Relaxed surfaces of Sr5Si2P (I4/mcm)

Miller indices refer to the conventional cell with roughly a = 8.1 Å, c = 15.3 Å. A slab's termination, or an adsorbate's site, needn't be the most stable one. Unless it was free, the lattice is the bulk crystal's, which may come from another functional.

A (001) slab (4 P, 8 Si and 20 Sr atoms, net moment 3.8 μB), relaxed in r2SCAN+rVV10 with the first 16 atoms held:
32
Lattice="8.0462 0 0 0 8.0462 0 0 0 28.8949" pbc="T T F"
Sr 0 0 11.469
Si 3.144 0.879 11.469
Si 7.167 3.144 11.469
Sr 4.023 4.023 11.469
Si 0.879 4.902 11.469
Si 4.902 7.167 11.469
Sr 5.437 1.414 13.657
Sr 1.414 2.61 13.657
Sr 6.633 5.437 13.657
Sr 2.61 6.633 13.657
P 0 0 15.238
P 4.023 4.023 15.238
Sr 2.61 1.414 16.82
Sr 6.633 2.61 16.82
Sr 1.414 5.437 16.82
Sr 5.437 6.633 16.82
P 0 0 8.503
P 4.023 4.023 8.503
Sr 5.517 1.494 9.094
Sr 1.494 2.529 9.094
Sr 6.552 5.517 9.094
Sr 2.529 6.552 9.094
Sr 0 0 18.859
Sr 4.023 4.023 18.859
Si 4.899 0.876 19.047
Si 0.876 3.148 19.047
Si 7.171 4.899 19.047
Si 3.148 7.171 19.047
Sr 2.592 1.431 21.242
Sr 6.615 2.592 21.242
Sr 1.431 5.454 21.242
Sr 5.454 6.615 21.242

A (105) slab (8 P, 16 Si and 40 Sr atoms, net moment 6.5 μB), relaxed in r2SCAN+rVV10 with the first 30 atoms held:
64
Lattice="8.0462 0 0 -4.0231 21.4817 0 0 0 28.9524" pbc="T T F"
Sr 2.61 20.914 11.935
Sr 0 5.29 12.076
Sr 1.414 11.149 12.217
Si 3.144 4.467 12.385
Sr -1.414 19.794 12.355
P 0 14.148 12.782
Si 7.167 2.347 13.179
Sr -1.414 8.502 13.209
Sr 1.414 17.146 13.347
Sr 4.023 1.523 13.488
Sr 2.61 7.382 13.628
Si 0.879 0.7 13.796
Sr -2.61 16.026 13.767
P 4.023 10.38 14.194
Sr 5.437 4.734 14.621
Si 0.879 20.061 14.591
Sr 2.61 13.379 14.759
Sr 4.023 19.238 14.9
Sr 1.414 3.614 15.04
Sr -1.414 12.259 15.179
Si -0.879 18.414 15.208
P 0 6.613 15.605
Sr 6.633 0.967 16.032
Si 3.144 16.294 16.003
Sr 1.414 9.612 16.171
Sr 0 15.47 16.311
Sr -1.414 21.329 16.452
Sr 5.437 8.492 16.59
Si 4.902 14.647 16.62
P 4.023 2.846 17.017
Sr 5.416 11.128 7.816
Sr 1.385 9.993 8.186
Sr 6.68 6.943 9.075
P -0.015 4.298 9.22
Si 4.891 13.851 9.198
Sr 2.434 5.904 9.494
Si 3.083 12.252 9.641
Sr -0.093 13.363 9.667
Sr -2.223 16.744 9.71
Si -0.926 10.038 10.345
Sr 5.559 3.285 10.464
Sr 1.372 2.229 10.834
Sr 4.024 9.17 10.766
Si 0.853 8.365 10.89
Sr 2.702 15.17 10.878
Si 4.839 6.169 11.705
P 4.063 17.969 11.777
Sr 5.405 12.374 11.9
Si 0.815 12.48 17.456
Sr 1.588 18.767 17.468
Sr 4.015 11.629 17.641
Sr 2.705 5.574 17.652
P 4.044 20.362 17.709
Sr -2.66 17.743 17.842
Si -0.849 10.735 18.102
Sr -0.074 7.511 18.774
Si 3.064 8.518 18.798
Sr 5.913 4.108 18.851
Sr 2.651 14.703 18.938
Si 4.892 7.032 19.327
Sr -1.577 13.655 19.329
Sr 1.567 10.987 20.194
P 3.995 12.586 20.538
Sr 5.279 9.918 20.602
